Relaxed surfaces of CaBaSrH4F2 (I4mm)

Miller indices refer to the conventional cell with roughly a = 4.1 Å, c = 17.4 Å. A slab's termination, or an adsorbate's site, needn't be the most stable one. Unless it was free, the lattice is the bulk crystal's, which may come from another functional.

A (103) slab (4 Ba, 4 Ca, 8 F, 16 H and 4 Sr atoms), relaxed in r2SCAN with the first 18 atoms held:
36
Lattice="4.1242 0 0 -2.0621 10.8175 0 0 0 27.8358" pbc="T T F"
H 2.062 10.746 11.283
H 0 7.376 11.448
F 2.062 3.813 11.478
Ba 2.062 1.285 12.229
Ca 2.062 8.454 12.199
Sr 0 4.981 12.292
H 0 9.567 12.975
H 2.062 6.197 13.14
F 0 2.634 13.169
H 2.062 8.387 14.666
H 0 5.018 14.831
F 2.062 1.455 14.861
Ca 2.062 6.095 15.582
Ba 0 9.743 15.612
Sr 0 2.622 15.675
H 0 7.208 16.358
H 2.062 3.838 16.523
F 0 0.275 16.553
H 0 2.181 8.08
F 2.062 6.255 8.093
H 0 9.735 8.142
Ba 2.062 3.688 8.795
Sr 0 7.344 8.946
Ca 2.062 10.795 8.978
H 2.062 1.146 9.653
F 0 4.981 9.773
H 2.062 8.54 9.838
H 2.062 6.046 18.028
H 0 2.672 18.118
F 0 9.887 18.229
Ca 2.062 3.755 18.841
Sr 0 0.269 19.005
Ba 0 7.362 19.1
H 2.062 1.572 19.746
H 0 4.752 19.778
F 2.062 8.74 19.868

A (100) slab (5 Ba, 5 Ca, 10 F, 20 H and 5 Sr atoms), relaxed in r2SCAN:
45
Lattice="4.1242 0 0 0 17.748 0 0 0 24.0484" pbc="T T F"
F 2.062 4.807 7.845
H 2.062 1.259 7.863
Ba 0 11.859 7.889
F 2.062 13.367 7.906
H 2.062 16.479 8.048
Sr 0 6.134 8.072
H 2.062 7.529 8.055
H 2.062 10.367 8.117
Ca 0 17.711 8.248
Ba 2.062 3.044 9.835
H 0 10.269 9.933
F 0 13.449 9.916
Sr 2.062 14.853 9.915
H 0 1.347 10.012
F 0 4.662 9.958
H 0 7.573 10.014
Ca 2.062 8.916 9.955
H 0 16.37 10.052
H 2.062 1.408 12.024
F 2.062 4.609 12.024
Sr 0 6.075 12.024
H 2.062 7.536 12.024
H 2.062 10.217 12.024
Ba 0 11.848 12.024
F 2.062 13.495 12.024
H 2.062 16.417 12.024
Ca 0 17.736 12.024
H 0 1.347 14.037
H 0 7.573 14.034
H 0 16.37 13.997
F 0 4.662 14.09
Ca 2.062 8.916 14.093
H 0 10.269 14.115
F 0 13.449 14.133
Sr 2.062 14.853 14.133
Ba 2.062 3.044 14.213
Ca 0 17.711 15.8
H 2.062 10.367 15.932
Sr 0 6.134 15.976
H 2.062 7.529 15.993
H 2.062 16.479 16.001
F 2.062 13.367 16.142
H 2.062 1.259 16.185
F 2.062 4.807 16.203
Ba 0 11.859 16.159

A (102) slab (6 Ba, 6 Ca, 12 F, 24 H and 6 Sr atoms), relaxed in r2SCAN with the first 24 atoms held:
54
Lattice="4.1242 0 0 0 19.5711 0 0 0 27.6654" pbc="T T F"
H 0 5.981 11.64
Ba 0 10.771 11.592
H 0 15.767 11.64
Ca 2.062 7.172 12.194
F 2.062 2.477 12.285
F 2.062 12.263 12.285
H 0 8.403 12.765
H 0 18.188 12.765
Sr 0 3.768 12.885
Ba 2.062 0.116 13.462
H 2.062 5.112 13.51
H 2.062 14.898 13.51
Ca 0 16.089 14.064
F 0 1.608 14.155
F 0 11.394 14.155
H 2.062 7.534 14.635
H 2.062 17.319 14.635
Sr 2.062 12.684 14.755
Ba 0 9.033 15.332
H 0 4.243 15.38
H 0 14.029 15.38
Ca 2.062 5.434 15.934
F 2.062 0.739 16.025
F 2.062 10.524 16.025
H 0 7.506 7.967
F 2.062 4.205 8.535
Ca 2.062 8.654 8.765
H 0 9.872 9.03
H 0 0.235 9.213
Sr 0 5.373 9.197
Ba 2.062 1.8 9.673
H 2.062 16.643 9.817
H 2.062 6.728 9.888
F 0 3.251 10.421
F 0 13.208 10.455
Ca 0 17.792 10.475
H 2.062 9.193 10.967
Sr 2.062 14.403 11.018
H 2.062 19.074 10.959
H 0 16.474 16.48
Sr 0 2.024 16.58
H 0 6.724 16.567
H 2.062 3.355 17.088
H 2.062 13.184 17.15
Ba 2.062 17.965 17.3
Ca 0 14.385 17.666
F 0 9.678 17.891
F 0 19.427 17.853
H 2.062 6.151 18.265
Sr 2.062 11.008 18.441
H 2.062 15.516 18.43
H 0 12.396 18.941
Ba 0 7.409 19.073
F 2.062 8.89 19.75

A (101) slab (3 Ba, 3 Ca, 6 F, 12 H and 3 Sr atoms), relaxed in r2SCAN with the first 9 atoms held:
27
Lattice="4.1242 0 0 -2.0621 9.1104 0 0 0 27.2472" pbc="T T F"
H 0 0.848 11.917
Ba 2.062 2.459 12.291
F 0 4.061 12.664
H 0 6.891 13.321
Ca 2.062 8.171 13.619
H 2.062 0.382 13.926
F 2.062 3.594 14.672
Sr 0 4.981 14.994
H 2.062 6.425 15.33
H 0 1.558 8.019
Ba 2.062 3.245 8.241
F 0 4.683 8.581
H 0 7.921 9.417
Ca 2.062 9.089 9.781
H 2.062 1.389 9.954
F 2.062 4.447 10.54
Sr 0 5.855 10.857
H 2.062 7.286 11.336
H 2.062 9.091 15.933
Ba 2.062 1.553 16.501
F 0 3.172 16.73
H 0 5.981 17.208
Ca 2.062 7.299 17.464
H 0 8.455 17.967
F 2.062 2.968 18.807
Sr 0 4.28 18.873
H 2.062 5.75 19.189
